Relaxed surfaces of TeCaBa4O8 (Cmmm)

Miller indices refer to the conventional cell with roughly a = 13.6 Å, b = 5.9 Å, c = 5.9 Å. A slab's termination, or an adsorbate's site, needn't be the most stable one. Unless it was free, the lattice is the bulk crystal's, which may come from another functional.

A (100) slab (8 Ba, 2 Ca, 16 O and 2 Te atoms), relaxed in r2SCAN+rVV10 with the first 8 atoms held:
28
Lattice="5.8587 0 0 0 5.9276 0 0 0 27.1557" pbc="T T F"
Ba 0 0 12.188
O 2.929 0 12.179
Ba 2.929 2.964 12.19
O 0 2.964 12.496
O 2.929 2.964 14.66
O 0 0 14.977
Ba 2.929 0 14.968
Ba 0 2.964 14.965
O 0 2.964 7.908
Ba 0 0 8.192
O 2.929 0 8.249
Ba 2.929 2.964 8.206
Te 2.929 0 10.193
O 1.569 1.343 10.192
O 4.289 1.343 10.192
Ca 0 2.964 10.18
O 1.569 4.584 10.192
O 4.289 4.584 10.192
Te 0 0 16.963
O 1.36 1.343 16.963
O 4.499 1.343 16.963
Ca 2.929 2.964 16.976
O 1.36 4.584 16.963
O 4.499 4.584 16.963
O 0 0 18.906
Ba 0 2.964 18.95
Ba 2.929 0 18.964
O 2.929 2.964 19.248

A (100) slab (12 Ba, 3 Ca, 24 O and 3 Te atoms), relaxed in r2SCAN+rVV10 with the first 14 atoms held:
42
Lattice="5.8587 0 0 0 5.9276 0 0 0 33.9155" pbc="T T F"
O 2.929 2.964 14.66
O 0 0 14.977
Ba 2.929 0 14.968
Ba 0 2.964 14.965
Te 0 0 16.958
O 1.367 1.331 16.958
O 4.492 1.331 16.958
Ca 2.929 2.964 16.958
O 1.367 4.596 16.958
O 4.492 4.596 16.958
O 0 0 18.938
Ba 2.929 0 18.948
Ba 0 2.964 18.95
O 2.929 2.964 19.256
O 0 2.964 7.902
Ba 0 0 8.186
O 2.929 0 8.243
Ba 2.929 2.964 8.202
Te 2.929 0 10.186
O 1.569 1.343 10.187
O 4.29 1.343 10.187
Ca 0 2.964 10.176
O 1.569 4.584 10.187
O 4.29 4.584 10.187
Ba 0 0 12.18
O 2.929 0 12.169
Ba 2.929 2.964 12.194
O 0 2.964 12.498
O 0 2.964 21.417
Ba 0 0 21.736
O 2.929 0 21.747
Ba 2.929 2.964 21.721
Te 2.929 0 23.73
O 1.569 1.343 23.729
O 4.29 1.343 23.729
Ca 0 2.964 23.74
O 1.569 4.584 23.729
O 4.29 4.584 23.729
Ba 0 0 25.73
O 2.929 0 25.672
Ba 2.929 2.964 25.714
O 0 2.964 26.013
